Relaxed structures: P21/c LaTaO4(100) on P42/mnm SnO2(100)

1 cell of LaTaO4(100) on 3 of SnO2(100), with [010] along [01-1]; the film is strained by +5.0% and +0.3% in the plane and −1.9% along its normal. The learned potential PET-MAD placed the film on the substrate, for up to three pairs of terminations. DFT then relaxed up to 6 Å on each side of the interface, with the rest of the substrate held and the rest of the film rigid, and the same atoms of each slab alone.

The interface (12 La, 96 O, 24 Sn and 12 Ta atoms), relaxed in r2SCAN+rVV10:
144
Lattice="3.2048 4.7519 0 -6.4097 4.7519 0 0 0 53.76" pbc="T T F"
O -0.001 1.725 6.649
O -3.206 6.477 6.649
O -0.001 6.477 6.649
Sn -1.603 2.321 7.684
Sn -4.808 7.073 7.684
Sn -1.603 7.073 7.684
O -3.205 3.425 8.543
O 0 3.425 8.543
O -3.205 8.177 8.543
O -4.809 5.725 9.201
O -1.604 5.725 9.201
O 1.601 5.725 9.201
Sn -0.001 0.005 10.086
Sn -3.206 4.757 10.086
Sn -0.001 4.757 10.086
O -4.809 3.822 10.993
O -1.604 3.822 10.993
O 1.601 3.822 10.993
O 0 1.451 11.545
O -3.205 6.203 11.545
O 0 6.203 11.545
Sn -1.602 2.376 12.457
Sn 1.602 2.376 12.457
Sn -1.602 7.128 12.457
O -3.205 3.299 13.381
O 0 3.3 13.381
O -3.205 8.052 13.381
O -4.807 5.676 13.91
O -1.602 5.676 13.91
O 1.602 5.676 13.91
Sn 0 0 14.833
Sn -3.205 4.752 14.833
Sn 0 4.752 14.833
O -4.807 3.828 15.757
O -1.602 3.828 15.757
O 1.602 3.828 15.757
O 0 1.452 16.286
O -3.205 6.204 16.286
O 0 6.204 16.286
Sn -1.602 2.376 17.209
Sn 1.602 2.376 17.209
Sn -1.602 7.128 17.209
O -3.205 3.299 18.133
O 0 3.3 18.133
O -3.205 8.052 18.133
O -4.807 5.676 18.662
O -1.602 5.676 18.662
O 1.602 5.676 18.662
Sn 0 0 19.585
Sn -3.205 4.752 19.585
Sn 0 4.752 19.585
O -4.827 3.795 20.447
O -1.595 3.797 20.47
O 1.614 3.82 20.481
O 0.033 1.425 21.078
O -0.011 6.146 21.078
O -3.227 6.159 21.11
Sn -1.626 7.141 21.934
Sn -1.586 2.36 21.962
Sn 1.611 2.437 21.983
O -3.233 3.426 22.603
O 0.025 3.382 22.814
O -3.2 8.153 22.888
O 1.591 5.782 23.506
O -4.783 5.843 23.585
O -1.605 5.901 23.586
Sn -3.199 4.647 24.152
Sn -0.082 4.704 24.385
Sn -6.369 4.798 24.446
O -1.694 3.616 24.848
O -4.709 3.737 25.147
O 1.561 4.178 25.403
O 0.534 0.968 26.463
O -0.706 5.221 26.618
O -3.644 7.482 27.036
O -2.216 2.588 27.19
La -1.378 7.586 27.349
La 1.64 5.099 27.597
Ta -1.505 4.075 28.023
O -3.304 4.927 27.951
Ta -4.802 6.392 27.953
O 0.288 3.112 28.209
O -5.888 4.879 28.97
O -0.716 5.769 29.076
O -4.007 7.093 29.72
O -1.879 3.169 29.801
O 1.468 5.015 30.535
O -1.356 7.927 30.641
Ta -3.158 8.693 30.635
Ta 0.132 6.508 30.654
La 0.042 3.009 31.896
La -3.279 5.237 31.902
O -5.739 5.3 31.872
O -0.88 5.429 31.885
O -2.324 2.719 32.235
O -3.816 7.66 32.218
O 0.632 4.098 33.9
O -4.073 4.29 33.885
O -2.307 6.32 34.229
La 0.09 6.522 34.224
La -3.23 8.749 34.223
O -0.651 1.709 34.254
Ta 0.088 2.978 35.48
O -1.923 3.784 35.51
Ta -3.231 5.189 35.48
O -4.591 6.922 35.479
O -4.742 4.098 36.335
O 0.592 4.806 36.343
O -0.413 1.995 37.108
O -2.547 6.044 37.093
O -0.033 7.048 37.94
O 2.643 3.919 37.966
Ta 1.279 5.649 37.965
Ta -2.037 7.864 37.965
La 1.282 2.089 39.218
La -2.039 4.317 39.224
O -4.499 4.381 39.193
O 0.36 4.509 39.207
O -2.575 6.74 39.54
O -1.083 1.799 39.557
O 1.873 3.179 41.221
O -2.832 3.37 41.207
La 1.33 5.602 41.546
La -1.99 7.83 41.545
O -1.067 5.401 41.551
O -5.821 5.541 41.575
Ta 1.319 2.082 42.823
Ta -2.026 4.275 42.791
O -3.358 5.961 42.84
O -0.67 2.868 42.89
O -3.378 3.164 43.74
O 1.87 3.765 43.766
O -1.205 5.148 44.327
O -5.615 5.834 44.424
O 1.284 5.978 45.424
O -2.377 7.731 45.359
Ta 2.663 4.553 45.521
Ta -0.619 6.871 45.486
La -0.64 3.383 45.881
La -3.788 5.785 46.131
O 1.617 3.306 46.504
O -2.989 3.493 46.471
O -1.262 5.673 46.785
O -5.962 5.346 46.895

The strained slab of P21/c LaTaO4(100) alone (12 La, 48 O and 12 Ta atoms), relaxed in r2SCAN+rVV10:
72
Lattice="3.2048 4.7519 0 -6.4097 4.7519 0 0 0 33.6" pbc="T T F"
O 0.504 0.868 6.628
O -0.97 5.29 6.755
O -3.862 7.65 7.019
O -2.45 2.723 7.083
La 1.514 5.165 7.368
La -1.612 7.622 7.665
Ta -4.952 6.438 8.005
Ta -1.66 4.127 8.058
O -3.531 4.991 8.111
O 0.136 3.241 8.184
O 0.158 0.365 9.09
O -1.025 5.862 9.197
O -2.049 3.11 9.811
O -4.121 7.191 9.763
O -1.567 8.097 10.629
O 1.161 5.046 10.682
Ta -0.075 6.57 10.738
Ta -3.4 8.809 10.707
O 0.406 0.668 11.951
La -0.223 3.128 11.975
La -3.544 5.356 11.981
O -1.145 5.548 11.964
O -2.589 2.838 12.314
O -4.081 7.779 12.297
O 0.367 4.218 13.978
O -4.338 4.409 13.964
O -0.916 1.828 14.332
O -2.572 6.44 14.308
La -0.175 6.641 14.303
La -3.495 8.869 14.302
Ta -0.177 3.097 15.559
O -2.188 3.903 15.589
Ta -3.496 5.309 15.559
O -4.856 7.041 15.558
O -5.006 4.217 16.414
O 0.327 4.925 16.422
O -0.678 2.114 17.187
O -2.812 6.163 17.172
O 2.378 4.039 18.045
Ta 1.014 5.769 18.044
O -0.297 7.167 18.019
Ta -2.302 7.984 18.044
La 1.017 2.208 19.297
La -2.303 4.436 19.303
O -4.764 4.5 19.272
O 0.095 4.629 19.286
O -1.348 1.918 19.636
O -2.84 6.86 19.619
O 1.608 3.298 21.3
O -3.097 3.489 21.286
O -1.332 5.52 21.63
La 1.065 5.722 21.625
La -2.255 7.949 21.624
O 0.324 0.909 21.654
Ta 1.055 2.202 22.902
Ta -2.291 4.394 22.869
O -3.623 6.08 22.919
O -0.934 2.987 22.969
O -3.643 3.283 23.819
O 1.606 3.885 23.845
O -1.47 5.268 24.405
O 0.53 1.201 24.503
O -2.641 7.851 25.438
O 1.019 6.098 25.503
Ta 2.398 4.672 25.6
Ta -0.884 6.99 25.565
La -0.905 3.503 25.96
La -4.052 5.905 26.21
O 1.352 3.425 26.583
O -3.254 3.612 26.55
O -1.527 5.793 26.864
O 0.183 0.713 26.974
